Relaxed structures: Fm-3m PbTe(110) on P-4m2 Si3Ge(112) [diamond structure (110)]

3 cells of PbTe(110) on 2 of Si3Ge(112), with [1-1-2] along [11-1]; the film is strained by −2.7% and −2.9% in the plane and +2.4% along its normal. The learned potential PET-MAD placed the film on the substrate, for up to three pairs of terminations. DFT then relaxed up to 6 Å on each side of the interface, with the rest of the substrate held and the rest of the film rigid, and the same atoms of each slab alone.

The interface (24 Ge, 8 H, 30 Pb, 72 Si and 30 Te atoms), relaxed in r2SCAN+rVV10:
164
Lattice="0 7.7543 0 -10.9406 0 0 0 0 60.48" pbc="T T F"
H -7.36 1.839 7.14
H -1.89 1.839 7.14
H -10.412 3.796 7.125
H -4.942 3.796 7.125
H -7.316 5.804 7.109
H -1.846 5.804 7.109
H -10.456 7.722 7.152
H -4.986 7.722 7.152
Si -9.533 3.798 8.333
Si -4.063 3.798 8.333
Ge -8.224 5.775 8.35
Ge -2.754 5.775 8.35
Si -8.218 1.865 8.366
Si -2.747 1.865 8.366
Si -9.588 7.719 8.368
Si -4.117 7.719 8.368
Si -6.826 1.853 10.253
Si -1.355 1.853 10.253
Ge -10.935 3.818 10.261
Ge -5.465 3.818 10.261
Si -6.844 5.774 10.288
Si -1.374 5.774 10.288
Si -5.474 7.686 10.281
Si -0.004 7.686 10.281
Ge -8.206 1.874 12.204
Ge -2.736 1.874 12.204
Si -9.575 3.836 12.228
Si -4.104 3.836 12.228
Si -8.204 5.747 12.209
Si -2.733 5.747 12.209
Si -9.567 7.663 12.185
Si -4.096 7.663 12.185
Si -5.47 3.805 14.141
Si 0 3.805 14.141
Si -6.838 5.724 14.122
Si -1.368 5.724 14.122
Ge -5.47 7.682 14.141
Ge 0 7.682 14.141
Si -6.838 1.885 14.161
Si -1.368 1.885 14.161
Si -8.205 1.875 16.08
Si -2.735 1.875 16.08
Si -9.573 3.794 16.061
Si -4.103 3.794 16.061
Ge -8.205 5.752 16.08
Ge -2.735 5.752 16.08
Si -9.573 7.71 16.099
Si -4.103 7.71 16.099
Si -6.838 1.865 17.999
Si -1.368 1.865 17.999
Ge -5.47 3.823 18.019
Ge 0 3.823 18.019
Si -6.838 5.781 18.038
Si -1.368 5.781 18.038
Si -5.47 7.7 18.019
Si 0 7.7 18.019
Si -9.573 7.69 19.938
Si -4.103 7.69 19.938
Ge -8.205 1.893 19.957
Ge -2.735 1.893 19.957
Si -9.573 3.851 19.976
Si -4.103 3.851 19.976
Si -8.205 5.77 19.957
Si -2.735 5.77 19.957
Si -6.838 1.922 21.915
Si -1.368 1.922 21.915
Si -5.47 3.841 21.896
Si 0 3.841 21.896
Si -6.838 5.76 21.876
Si -1.368 5.76 21.876
Ge -5.47 7.718 21.896
Ge 0 7.718 21.896
Si -8.205 1.911 23.834
Si -2.735 1.911 23.834
Si -9.573 3.831 23.815
Si -4.103 3.831 23.815
Ge -8.205 5.789 23.834
Ge -2.735 5.789 23.834
Si -9.573 7.746 23.854
Si -4.103 7.746 23.854
Si -1.353 1.898 25.745
Si -5.512 7.726 25.742
Si -6.865 1.895 25.781
Ge -10.894 3.825 25.811
Ge -5.486 3.841 25.762
Si -6.868 5.791 25.833
Si -1.316 5.79 25.764
Si -10.921 7.739 25.784
Si -2.727 5.796 27.622
Si -4.069 7.714 27.577
Ge -2.729 1.91 27.683
Si -4.104 3.867 27.708
Si -8.301 5.786 27.748
Si -9.594 7.741 27.74
Ge -8.113 1.884 27.834
Si -9.579 3.809 27.851
Ge -5.359 7.678 29.539
Si -5.497 3.832 29.6
Si -6.808 5.782 29.569
Si -1.433 5.851 29.568
Si -1.38 1.808 29.657
Si -0.222 3.857 29.652
Ge -10.775 7.736 29.821
Si -6.751 1.854 29.875
Pb -3.964 5.637 31.078
Te -2.933 1.636 31.684
Pb -8.603 1.171 31.92
Te -10.262 3.979 32.054
Te -7.13 6.211 32.089
Pb -1.05 6.725 32.422
Pb -1.298 2.712 34.133
Te -3.221 5.248 34.224
Te -6.81 2.609 34.442
Pb -5.013 0.131 34.579
Pb -8.589 5.156 34.616
Te -10.388 0.105 34.696
Pb -8.617 1.357 36.777
Te -3.146 1.357 36.777
Te -10.44 3.941 36.777
Pb -4.97 3.941 36.777
Te -6.793 6.526 36.777
Pb -1.323 6.526 36.777
Te -10.44 0.064 39.132
Pb -4.97 0.064 39.132
Te -6.793 2.649 39.132
Pb -1.323 2.649 39.132
Pb -8.617 5.234 39.132
Te -3.146 5.234 39.132
Pb -8.617 1.357 41.487
Te -3.146 1.357 41.487
Te -10.44 3.941 41.487
Pb -4.97 3.941 41.487
Te -6.793 6.526 41.487
Pb -1.323 6.526 41.487
Te -10.44 0.064 43.842
Pb -4.97 0.064 43.842
Te -6.793 2.649 43.842
Pb -1.323 2.649 43.842
Pb -8.617 5.234 43.842
Te -3.146 5.234 43.842
Pb -8.617 1.357 46.197
Te -3.146 1.357 46.197
Te -10.44 3.941 46.197
Pb -4.97 3.941 46.197
Te -6.793 6.526 46.197
Pb -1.323 6.526 46.197
Te -10.44 0.064 48.552
Pb -4.97 0.064 48.552
Te -6.793 2.649 48.552
Pb -1.323 2.649 48.552
Pb -8.617 5.234 48.552
Te -3.146 5.234 48.552
Te -3.144 1.355 51.006
Te -10.438 3.939 51.006
Te -6.791 6.524 51.006
Pb -8.618 1.355 51.153
Pb -4.971 3.94 51.153
Pb -1.324 6.525 51.153
Pb -4.968 0.067 53.121
Pb -1.321 2.652 53.121
Pb -8.615 5.237 53.121
Te -10.435 0.055 53.312
Te -6.788 2.64 53.312
Te -3.141 5.225 53.312

The strained slab of Fm-3m PbTe(110) alone (30 Pb and 30 Te atoms), relaxed in r2SCAN+rVV10:
60
Lattice="0 7.7543 0 -10.9406 0 0 0 0 34.56" pbc="T T F"
Te -3.075 1.293 6.637
Te -10.369 3.878 6.636
Te -6.722 6.463 6.637
Pb -8.551 1.301 6.88
Pb -4.904 3.886 6.88
Pb -1.257 6.47 6.88
Pb -4.899 0.002 8.794
Pb -1.252 2.587 8.793
Pb -8.546 5.171 8.793
Te -10.369 0 8.972
Te -6.722 2.585 8.972
Te -3.075 5.169 8.972
Pb -8.55 1.298 11.387
Te -3.079 1.298 11.387
Te -10.373 3.883 11.387
Pb -4.903 3.883 11.387
Te -6.726 6.468 11.387
Pb -1.256 6.468 11.387
Te -10.373 0.006 13.742
Pb -4.903 0.006 13.742
Te -6.726 2.591 13.742
Pb -1.256 2.591 13.742
Pb -8.55 5.175 13.742
Te -3.079 5.175 13.742
Pb -8.55 1.298 16.097
Te -3.079 1.298 16.097
Te -10.373 3.883 16.097
Pb -4.903 3.883 16.097
Te -6.726 6.468 16.097
Pb -1.256 6.468 16.097
Te -10.373 0.006 18.452
Pb -4.903 0.006 18.452
Te -6.726 2.591 18.452
Pb -1.256 2.591 18.452
Pb -8.55 5.175 18.452
Te -3.079 5.175 18.452
Pb -8.55 1.298 20.807
Te -3.079 1.298 20.807
Te -10.373 3.883 20.807
Pb -4.903 3.883 20.807
Te -6.726 6.468 20.807
Pb -1.256 6.468 20.807
Te -10.373 0.006 23.162
Pb -4.903 0.006 23.162
Te -6.726 2.591 23.162
Pb -1.256 2.591 23.162
Pb -8.55 5.175 23.162
Te -3.079 5.175 23.162
Te -3.078 1.296 25.616
Te -10.371 3.881 25.616
Te -6.724 6.466 25.616
Pb -8.551 1.297 25.763
Pb -4.904 3.882 25.763
Pb -1.257 6.467 25.763
Pb -4.901 0.009 27.731
Pb -1.255 2.594 27.731
Pb -8.548 5.178 27.731
Te -6.721 2.582 27.921
Te -3.074 5.167 27.921
Te -10.368 7.752 27.921
